Relaxed structures from a DFT study of O at the coincidence interface of W(001) with TiN(001)

They can include metastable forms and reference structures, such as a clean host or a free molecule. Learned potentials proposed many of the starting structures, and made any amorphous part.

A slab (N36OTi36W71), relaxed in r2SCAN with the first 26 atoms held:
144
Lattice="6.3378 6.3378 0 -6.3378 6.3378 0 0 0 34.14" pbc="T T F"
N 4.22 8.4 12.74
Ti -2.116 4.141 12.835
Ti 2.026 4.206 12.84
N -2.119 6.201 12.781
Ti 0.068 2.067 12.921
N -0.037 4.132 12.942
Ti -4.272 6.193 12.874
Ti 0.036 6.19 12.873
Ti 2.041 8.398 12.907
Ti 0.068 10.536 12.866
Ti 4.22 6.175 13.001
N 2.133 6.314 12.973
N 6.306 6.317 12.971
N -4.193 8.297 13.003
N -0.04 8.288 12.989
Ti -2.117 8.389 13.007
N 2.137 10.468 12.963
N -2.12 10.441 13.229
W -0.519 0.673 15.1
W -3.765 3.986 15.102
W -0.496 3.985 15.098
W 2.596 7.008 15.104
W -3.68 7.329 15.145
W -0.574 7.338 15.132
W 2.849 3.907 15.223
W -0.785 10.265 15.238
N -0.006 2.019 6.5
N -2.118 4.13 6.495
N 2.115 4.129 6.529
N -4.228 6.247 6.506
N -0.008 6.248 6.504
N 4.22 6.244 6.501
N -2.118 8.356 6.508
N 2.109 8.357 6.502
N -0.013 10.467 6.53
Ti 4.22 8.357 6.644
Ti -0.005 4.13 6.667
Ti -2.119 6.245 6.653
Ti 2.112 6.244 6.678
Ti -4.227 8.355 6.68
Ti -0.009 8.356 6.681
Ti -2.118 10.469 6.69
Ti 2.108 10.469 6.669
Ti -0.009 12.582 6.679
N -2.118 6.246 8.645
N 4.22 8.356 8.639
Ti 0.002 2.018 8.665
Ti -2.118 4.134 8.656
N -0.006 4.13 8.655
Ti 2.105 4.136 8.713
Ti -4.238 6.241 8.677
Ti 0.003 6.241 8.674
N 2.113 6.247 8.68
Ti 4.22 6.242 8.66
N -4.227 8.359 8.685
Ti -2.118 8.358 8.667
N -0.009 8.359 8.685
Ti 2.101 8.357 8.668
N -2.117 10.47 8.699
Ti -0.002 10.474 8.714
N 2.108 10.468 8.658
N -0.01 12.584 8.683
Ti -0.018 4.121 10.746
N 0.006 2.024 10.804
N -2.119 4.133 10.767
N 2.114 4.133 10.808
N -4.233 6.245 10.794
N -0.003 6.246 10.791
N 4.22 6.23 10.835
Ti -2.118 6.288 10.802
Ti 2.136 6.277 10.796
Ti -4.198 8.348 10.819
Ti -0.041 8.347 10.816
Ti 4.224 8.325 10.817
N -2.118 8.374 10.848
N 2.097 8.361 10.803
Ti -2.116 10.46 10.844
N -0.012 10.47 10.82
Ti 2.116 10.46 10.755
Ti -0.033 12.614 10.8
W -2.129 2.386 16.595
W 1.02 2.396 16.639
W -5.286 5.554 16.622
W -2.128 5.565 16.599
W 1.025 5.553 16.622
W 1.057 8.736 16.635
W 4.203 5.591 16.713
W -2.13 8.706 16.778
W -3.706 3.978 18.247
W -0.556 3.978 18.247
W -0.542 0.819 18.256
W 2.607 3.982 18.279
W -3.724 7.13 18.267
W -0.535 7.13 18.264
W 2.618 7.157 18.258
W -0.535 10.321 18.284
W -2.131 2.399 19.811
W 1.032 2.393 19.838
W -5.297 5.563 19.827
W -2.13 5.556 19.816
W 1.036 5.563 19.836
W 4.208 5.569 19.848
W 1.044 8.731 19.826
W -2.131 8.729 19.863
W -0.547 0.813 21.411
W -3.713 3.98 21.413
W -0.545 3.979 21.421
W 2.622 3.978 21.427
W -3.719 7.147 21.423
W -0.547 7.145 21.418
W 2.621 7.149 21.416
W -0.547 10.317 21.423
W -2.126 2.395 22.991
W 1.038 2.397 23.028
W -5.301 5.569 22.992
W -2.129 5.565 22.991
W 1.037 5.561 23.024
W 4.201 5.566 23.008
W -2.136 8.728 23.012
W 1.038 8.727 22.987
W -0.542 0.833 24.552
W -3.718 3.984 24.569
W -0.544 3.98 24.603
W 2.592 3.983 24.586
W -0.538 7.125 24.563
W 2.623 7.142 24.568
W -3.723 7.152 24.581
W -0.54 10.317 24.563
W -2.11 2.4 26.147
W -2.114 5.552 26.145
W -2.146 8.741 26.148
W 1.046 8.689 26.122
W -5.321 5.606 26.152
W 4.201 5.572 26.161
W 1.02 2.405 26.306
W 1.034 5.555 26.295
W -3.947 4.016 27.629
O 0.972 3.985 27.631
W -3.539 6.938 27.629
W 5.654 6.996 27.604
W -0.704 7.362 27.632
W 2.757 7.359 27.611
W 2.961 3.983 27.677
W -0.292 10.214 27.676

A slab (N36OTi36W70), relaxed in r2SCAN with the first 26 atoms held:
143
Lattice="6.3378 6.3378 0 -6.3378 6.3378 0 0 0 34.14" pbc="T T F"
N 4.22 8.4 12.74
Ti -2.116 4.141 12.835
Ti 2.026 4.206 12.84
N -2.119 6.201 12.781
Ti 0.068 2.067 12.921
N -0.037 4.132 12.942
Ti -4.272 6.193 12.874
Ti 0.036 6.19 12.873
Ti 2.041 8.398 12.907
Ti 0.068 10.536 12.866
Ti 4.22 6.175 13.001
N 2.133 6.314 12.973
N 6.306 6.317 12.971
N -4.193 8.297 13.003
N -0.04 8.288 12.989
Ti -2.117 8.389 13.007
N 2.137 10.468 12.963
N -2.12 10.441 13.229
W -0.519 0.673 15.1
W -3.765 3.986 15.102
W -0.496 3.985 15.098
W 2.596 7.008 15.104
W -3.68 7.329 15.145
W -0.574 7.338 15.132
W 2.849 3.907 15.223
W -0.785 10.265 15.238
N -0.006 2.019 6.5
N -2.118 4.13 6.495
N 2.115 4.129 6.528
N -4.228 6.247 6.506
N -0.008 6.248 6.504
N 4.22 6.244 6.501
N -2.118 8.356 6.508
N 2.108 8.357 6.502
N -0.013 10.467 6.53
Ti 4.22 8.357 6.644
Ti -0.005 4.13 6.667
Ti -2.119 6.245 6.653
Ti 2.112 6.244 6.678
Ti -4.227 8.355 6.68
Ti -0.008 8.356 6.681
Ti -2.118 10.469 6.691
Ti 2.108 10.469 6.669
Ti -0.009 12.583 6.679
N -2.118 6.246 8.645
N 4.22 8.356 8.639
Ti 0.002 2.018 8.665
Ti -2.118 4.134 8.656
N -0.006 4.13 8.655
Ti 2.105 4.136 8.712
Ti -4.238 6.241 8.677
Ti 0.003 6.241 8.674
N 2.113 6.247 8.68
Ti 4.22 6.242 8.66
N -4.227 8.359 8.685
Ti -2.118 8.358 8.668
N -0.009 8.359 8.684
Ti 2.1 8.357 8.668
N -2.117 10.47 8.699
Ti -0.002 10.474 8.714
N 2.107 10.468 8.659
N -0.01 12.584 8.683
Ti -0.018 4.121 10.746
N 0.007 2.024 10.804
N -2.119 4.133 10.767
N 2.114 4.133 10.808
N -4.233 6.245 10.793
N -0.003 6.246 10.791
N 4.22 6.23 10.835
Ti -2.118 6.288 10.802
Ti 2.136 6.277 10.796
Ti -4.197 8.348 10.82
Ti -0.041 8.346 10.816
Ti 4.224 8.325 10.817
N -2.118 8.374 10.848
N 2.097 8.361 10.803
Ti -2.116 10.46 10.843
N -0.012 10.47 10.819
Ti 2.116 10.46 10.756
Ti -0.034 12.614 10.8
W -2.133 2.384 16.593
W 1.017 2.394 16.637
W -5.289 5.552 16.624
W -2.13 5.563 16.601
W 1.023 5.552 16.618
W 1.054 8.734 16.639
W 4.201 5.59 16.713
W -2.132 8.704 16.779
W -3.71 3.977 18.244
W -0.561 3.973 18.249
W -0.543 0.813 18.254
W 2.604 3.978 18.277
W -3.727 7.127 18.267
W -0.54 7.127 18.261
W 2.614 7.153 18.26
W -0.537 10.316 18.285
W -2.135 2.393 19.811
W 1.029 2.387 19.834
W -5.301 5.557 19.832
W -2.136 5.553 19.822
W 1.03 5.557 19.83
W 1.038 8.726 19.835
W 4.203 5.563 19.851
W -2.135 8.724 19.866
W -0.552 0.805 21.41
W -3.719 3.971 21.407
W -0.551 3.973 21.426
W 2.618 3.971 21.417
W -3.721 7.14 21.419
W -0.552 7.141 21.412
W 2.615 7.141 21.428
W -0.553 10.309 21.424
W -2.137 2.386 22.984
W 1.029 2.392 23.005
W -5.306 5.555 23.003
W -2.131 5.553 23.001
W 1.032 5.556 22.999
W 4.195 5.558 23.009
W -2.137 8.724 23.02
W 1.035 8.718 23.003
W -0.546 0.795 24.555
W -3.729 3.978 24.554
W -0.546 3.977 24.61
W 2.603 3.983 24.56
W -3.722 7.138 24.583
W -0.542 7.127 24.56
W 2.609 7.132 24.61
W -0.553 10.308 24.584
W -2.139 2.386 26.077
W 1.025 2.369 26.203
W -2.154 5.549 26.199
W -5.308 5.556 26.217
W 1.031 5.555 26.194
W 4.216 5.559 26.204
W -2.141 8.726 26.198
W 1.037 8.738 26.199
W -0.722 0.967 27.614
W -3.558 3.806 27.614
W 2.656 3.929 27.559
W -3.771 7.078 27.573
W -0.603 7.189 27.559
W -0.488 10.351 27.574
O -2.141 2.388 28.169

A slab (N36Ti36W70), relaxed in r2SCAN with the first 26 atoms held:
142
Lattice="6.3378 6.3378 0 -6.3378 6.3378 0 0 0 34.14" pbc="T T F"
N 4.22 8.399 12.741
Ti -2.116 4.141 12.835
Ti 2.026 4.206 12.84
N -2.118 6.2 12.781
Ti 0.069 2.067 12.921
N -0.036 4.132 12.942
Ti -4.272 6.193 12.874
Ti 0.036 6.19 12.873
Ti 2.041 8.398 12.907
Ti 0.068 10.536 12.866
Ti 4.22 6.175 13.001
N 2.133 6.314 12.973
N 6.305 6.316 12.971
N -4.193 8.297 13.003
N -0.039 8.288 12.989
Ti -2.116 8.388 13.007
N 2.137 10.467 12.963
N -2.119 10.441 13.229
W -0.519 0.673 15.1
W -3.765 3.986 15.102
W -0.496 3.985 15.098
W 2.596 7.008 15.104
W -3.679 7.329 15.145
W -0.574 7.338 15.132
W 2.849 3.907 15.223
W -0.784 10.265 15.238
N -0.006 2.019 6.5
N -2.118 4.13 6.495
N 2.115 4.129 6.529
N -4.228 6.247 6.506
N -0.008 6.248 6.504
N 4.22 6.244 6.501
N -2.118 8.357 6.508
N 2.109 8.357 6.502
N -0.013 10.467 6.53
Ti 4.22 8.356 6.644
Ti -0.005 4.13 6.667
Ti -2.119 6.245 6.653
Ti 2.112 6.244 6.678
Ti -4.227 8.355 6.68
Ti -0.008 8.356 6.681
Ti -2.118 10.469 6.691
Ti 2.108 10.469 6.669
Ti -0.009 12.583 6.679
N -2.118 6.246 8.645
N 4.22 8.356 8.639
Ti 0.002 2.017 8.665
Ti -2.118 4.133 8.656
N -0.006 4.129 8.655
Ti 2.105 4.136 8.713
Ti -4.238 6.241 8.677
Ti 0.003 6.241 8.674
N 2.113 6.247 8.68
Ti 4.221 6.242 8.66
N -4.227 8.359 8.685
Ti -2.118 8.358 8.668
N -0.009 8.359 8.684
Ti 2.101 8.357 8.668
N -2.117 10.47 8.699
Ti -0.002 10.474 8.714
N 2.107 10.468 8.658
N -0.01 12.584 8.683
Ti -0.018 4.121 10.746
N 0.006 2.024 10.804
N -2.119 4.132 10.767
N 2.114 4.132 10.808
N -4.233 6.245 10.794
N -0.003 6.245 10.79
N 4.22 6.23 10.836
Ti -2.118 6.288 10.802
Ti 2.136 6.276 10.796
Ti -4.197 8.348 10.82
Ti -0.041 8.346 10.815
Ti 4.224 8.325 10.817
N -2.118 8.373 10.847
N 2.097 8.361 10.803
Ti -2.115 10.46 10.843
N -0.012 10.47 10.82
Ti 2.116 10.46 10.755
Ti -0.034 12.614 10.801
W -2.131 2.386 16.596
W 1.018 2.397 16.638
W -5.288 5.555 16.626
W -2.13 5.565 16.599
W 1.023 5.554 16.62
W 1.055 8.736 16.637
W 4.201 5.593 16.713
W -2.131 8.706 16.779
W -3.709 3.982 18.245
W -0.544 0.82 18.253
W -0.56 3.979 18.25
W 2.605 3.983 18.276
W -3.728 7.133 18.269
W -0.54 7.133 18.263
W 2.615 7.158 18.261
W -0.536 10.323 18.287
W -2.135 2.401 19.816
W 1.029 2.394 19.835
W -5.301 5.565 19.834
W -2.136 5.56 19.817
W 1.031 5.565 19.832
W 1.039 8.735 19.83
W 4.205 5.571 19.851
W -2.134 8.732 19.865
W -0.551 0.815 21.408
W -3.722 3.984 21.407
W -0.553 3.982 21.429
W 2.617 3.982 21.416
W -3.722 7.15 21.424
W -0.552 7.151 21.413
W 2.617 7.153 21.431
W -0.551 10.321 21.428
W -2.136 2.399 22.995
W 1.025 2.407 23.005
W -5.308 5.571 23.003
W -2.133 5.565 22.985
W 1.032 5.569 22.998
W 4.193 5.576 23.01
W -2.139 8.739 23.012
W 1.036 8.733 22.987
W -0.575 0.839 24.549
W -3.71 3.973 24.558
W -0.541 3.972 24.627
W 2.593 4.008 24.551
W -0.541 7.141 24.558
W 2.628 7.141 24.629
W -3.725 7.157 24.583
W -0.557 10.325 24.583
W -2.118 5.55 26.127
W 1.051 8.719 26.128
W -2.123 2.386 26.179
W 1.031 2.402 26.204
W -5.346 5.608 26.168
W 1.045 5.555 26.18
W 4.2 5.571 26.206
W -2.177 8.777 26.171
W -0.552 0.818 27.556
W 2.615 3.986 27.556
W -3.866 4.131 27.58
W -3.521 6.945 27.619
W -0.698 7.299 27.581
W -0.349 10.119 27.619

A slab (N36OTi36W71), relaxed in r2SCAN with the first 26 atoms held:
144
Lattice="6.3378 6.3378 0 -6.3378 6.3378 0 0 0 34.14" pbc="T T F"
N 4.22 8.4 12.74
Ti -2.116 4.141 12.835
Ti 2.026 4.206 12.84
N -2.119 6.201 12.781
Ti 0.068 2.067 12.921
N -0.037 4.132 12.942
Ti -4.272 6.193 12.874
Ti 0.036 6.19 12.873
Ti 2.041 8.398 12.907
Ti 0.068 10.536 12.866
Ti 4.22 6.175 13.001
N 2.133 6.314 12.973
N 6.306 6.317 12.971
N -4.193 8.297 13.003
N -0.04 8.288 12.989
Ti -2.117 8.389 13.007
N 2.137 10.468 12.963
N -2.12 10.441 13.229
W -0.519 0.673 15.1
W -3.765 3.986 15.102
W -0.496 3.985 15.098
W 2.596 7.008 15.104
W -3.68 7.329 15.145
W -0.574 7.338 15.132
W 2.849 3.907 15.223
W -0.785 10.265 15.238
N -0.006 2.019 6.5
N -2.118 4.13 6.495
N 2.115 4.129 6.529
N -4.228 6.247 6.506
N -0.008 6.248 6.504
N 4.22 6.244 6.501
N -2.118 8.356 6.508
N 2.108 8.357 6.502
N -0.013 10.467 6.53
Ti 4.22 8.357 6.645
Ti -0.005 4.13 6.667
Ti -2.119 6.245 6.652
Ti 2.112 6.245 6.678
Ti -4.227 8.355 6.68
Ti -0.009 8.356 6.681
Ti -2.117 10.469 6.691
Ti 2.108 10.469 6.669
Ti -0.009 12.583 6.679
N -2.118 6.246 8.645
N 4.22 8.356 8.639
Ti 0.002 2.018 8.665
Ti -2.118 4.134 8.656
N -0.006 4.13 8.655
Ti 2.105 4.136 8.713
Ti -4.238 6.241 8.677
Ti 0.003 6.241 8.675
N 2.113 6.247 8.68
Ti 4.22 6.242 8.66
N -4.227 8.359 8.685
Ti -2.118 8.358 8.668
N -0.009 8.359 8.684
Ti 2.1 8.357 8.668
N -2.117 10.47 8.699
Ti -0.002 10.474 8.714
N 2.107 10.468 8.659
N -0.01 12.584 8.683
Ti -0.018 4.121 10.746
N 0.006 2.024 10.804
N -2.119 4.133 10.767
N 2.114 4.133 10.808
N -4.233 6.245 10.794
N -0.003 6.246 10.791
N 4.22 6.23 10.835
Ti -2.118 6.288 10.802
Ti 2.136 6.277 10.796
Ti -4.198 8.348 10.82
Ti -0.041 8.347 10.816
Ti 4.224 8.325 10.817
N -2.118 8.374 10.847
N 2.097 8.361 10.803
Ti -2.116 10.46 10.844
N -0.012 10.47 10.819
Ti 2.116 10.46 10.755
Ti -0.033 12.614 10.8
W -2.129 2.385 16.591
W 1.021 2.395 16.638
W -5.285 5.553 16.624
W -2.127 5.564 16.6
W 1.026 5.551 16.619
W 1.057 8.734 16.638
W 4.205 5.591 16.712
W -2.129 8.704 16.778
W -3.703 3.976 18.246
W -0.554 3.975 18.248
W -0.539 0.815 18.256
W 2.611 3.979 18.277
W -3.722 7.127 18.267
W -0.534 7.128 18.261
W 2.619 7.153 18.261
W -0.53 10.317 18.283
W -2.128 2.392 19.807
W 1.035 2.387 19.833
W -5.293 5.558 19.833
W -2.128 5.552 19.821
W 1.04 5.559 19.828
W 4.211 5.565 19.848
W 1.048 8.726 19.832
W -2.126 8.726 19.863
W -0.543 0.804 21.416
W -3.711 3.971 21.414
W -0.543 3.972 21.424
W 2.628 3.973 21.419
W -3.709 7.143 21.424
W -0.54 7.141 21.413
W 2.626 7.142 21.427
W -0.538 10.314 21.423
W -2.125 2.387 22.979
W 1.04 2.388 23.005
W -5.286 5.564 23.013
W -2.123 5.553 23.003
W 1.039 5.552 23
W 4.215 5.556 23.01
W -2.125 8.724 23.012
W 1.044 8.727 23.004
W -0.539 0.812 24.579
W 2.62 3.949 24.559
W -3.699 3.972 24.578
W -0.548 3.963 24.605
W -0.562 7.131 24.558
W 2.631 7.141 24.604
W -3.685 7.162 24.596
W -0.528 10.321 24.571
W -2.11 2.403 26.147
W 1.025 5.535 26.125
W 1.064 2.392 26.217
W 4.193 5.518 26.172
W -5.252 5.597 26.186
W -2.117 5.577 26.216
W 1.007 8.704 26.171
W -2.097 8.754 26.221
W 2.499 4.012 27.613
W -0.491 7.011 27.613
W 5.589 6.997 27.636
W -3.559 7.283 27.625
W 2.486 10.103 27.635
W -0.34 10.505 27.628
W 2.742 7.254 27.687
O 1.31 5.824 28.252

A slab (N36OTi36W70), relaxed in r2SCAN with the first 26 atoms held:
143
Lattice="6.3378 6.3378 0 -6.3378 6.3378 0 0 0 34.14" pbc="T T F"
N 4.22 8.4 12.74
Ti -2.116 4.141 12.835
Ti 2.026 4.206 12.84
N -2.119 6.201 12.781
Ti 0.068 2.067 12.921
N -0.037 4.132 12.942
Ti -4.272 6.193 12.874
Ti 0.036 6.19 12.873
Ti 2.041 8.398 12.907
Ti 0.068 10.536 12.866
Ti 4.22 6.175 13.001
N 2.133 6.314 12.973
N 6.306 6.317 12.971
N -4.193 8.297 13.003
N -0.04 8.288 12.989
Ti -2.117 8.389 13.007
N 2.137 10.468 12.963
N -2.12 10.441 13.229
W -0.519 0.673 15.1
W -3.765 3.986 15.102
W -0.496 3.985 15.098
W 2.596 7.008 15.104
W -3.68 7.329 15.145
W -0.574 7.338 15.132
W 2.849 3.907 15.223
W -0.785 10.265 15.238
N -0.006 2.019 6.5
N -2.118 4.13 6.495
N 2.115 4.129 6.529
N -4.228 6.247 6.506
N -0.008 6.248 6.504
N 4.22 6.244 6.501
N -2.118 8.356 6.508
N 2.109 8.357 6.502
N -0.012 10.467 6.53
Ti 4.22 8.356 6.644
Ti -0.005 4.13 6.667
Ti -2.119 6.245 6.653
Ti 2.112 6.244 6.678
Ti -4.227 8.355 6.68
Ti -0.008 8.356 6.681
Ti -2.117 10.469 6.691
Ti 2.108 10.469 6.669
Ti -0.009 12.583 6.679
N -2.118 6.246 8.645
N 4.22 8.356 8.639
Ti 0.002 2.018 8.665
Ti -2.119 4.134 8.656
N -0.006 4.13 8.655
Ti 2.105 4.136 8.713
Ti -4.238 6.241 8.677
Ti 0.003 6.241 8.675
N 2.113 6.247 8.68
Ti 4.22 6.242 8.66
N -4.227 8.359 8.685
Ti -2.118 8.358 8.668
N -0.009 8.359 8.684
Ti 2.101 8.357 8.668
N -2.117 10.47 8.699
Ti -0.002 10.474 8.714
N 2.108 10.468 8.659
N -0.01 12.584 8.683
Ti -0.018 4.121 10.746
N 0.007 2.024 10.804
N -2.119 4.133 10.767
N 2.114 4.133 10.808
N -4.233 6.245 10.793
N -0.003 6.246 10.791
N 4.22 6.23 10.835
Ti -2.118 6.288 10.802
Ti 2.136 6.277 10.796
Ti -4.197 8.348 10.82
Ti -0.041 8.347 10.816
Ti 4.224 8.325 10.817
N -2.118 8.373 10.847
N 2.097 8.361 10.803
Ti -2.116 10.46 10.843
N -0.012 10.47 10.819
Ti 2.116 10.46 10.755
Ti -0.033 12.614 10.8
W -2.131 2.387 16.594
W 1.018 2.395 16.637
W -5.287 5.553 16.624
W -2.13 5.563 16.598
W 1.024 5.553 16.62
W 1.054 8.737 16.638
W 4.202 5.591 16.712
W -2.131 8.704 16.778
W -3.706 3.977 18.248
W -0.557 3.976 18.246
W -0.543 0.816 18.257
W 2.605 3.981 18.277
W -3.726 7.129 18.265
W -0.537 7.129 18.266
W 2.615 7.154 18.256
W -0.533 10.318 18.281
W -2.132 2.395 19.811
W 1.031 2.39 19.834
W -5.3 5.561 19.832
W -2.131 5.556 19.816
W 1.034 5.561 19.83
W 4.205 5.567 19.846
W 1.042 8.729 19.831
W -2.132 8.729 19.863
W -0.548 0.808 21.416
W -3.714 3.977 21.422
W -0.55 3.977 21.42
W 2.619 3.977 21.412
W -3.719 7.144 21.419
W -0.547 7.146 21.426
W 2.621 7.146 21.416
W -0.547 10.316 21.418
W -2.129 2.401 22.985
W 1.025 2.397 23.007
W -5.29 5.559 23.003
W -2.13 5.557 22.99
W 1.022 5.56 23.003
W 4.203 5.562 22.999
W -2.133 8.728 23.008
W 1.047 8.736 23
W 2.597 3.981 24.538
W -0.552 0.811 24.577
W -3.679 3.984 24.608
W -0.575 3.977 24.63
W -3.716 7.134 24.565
W -0.551 7.138 24.599
W 2.628 7.148 24.558
W -0.539 10.318 24.562
W -2.128 2.329 26.139
W 1.061 8.746 26.133
W -2.149 8.755 26.148
W 1.032 2.388 26.191
W -5.288 5.548 26.195
W 1.033 5.539 26.201
W -2.118 5.647 26.16
W 4.185 5.557 26.172
W 2.684 3.976 27.545
W 2.565 7.058 27.546
W -0.511 0.643 27.582
W -3.799 7.211 27.56
W -0.45 7.438 27.712
W -0.606 10.253 27.691
O -0.509 8.851 29.032
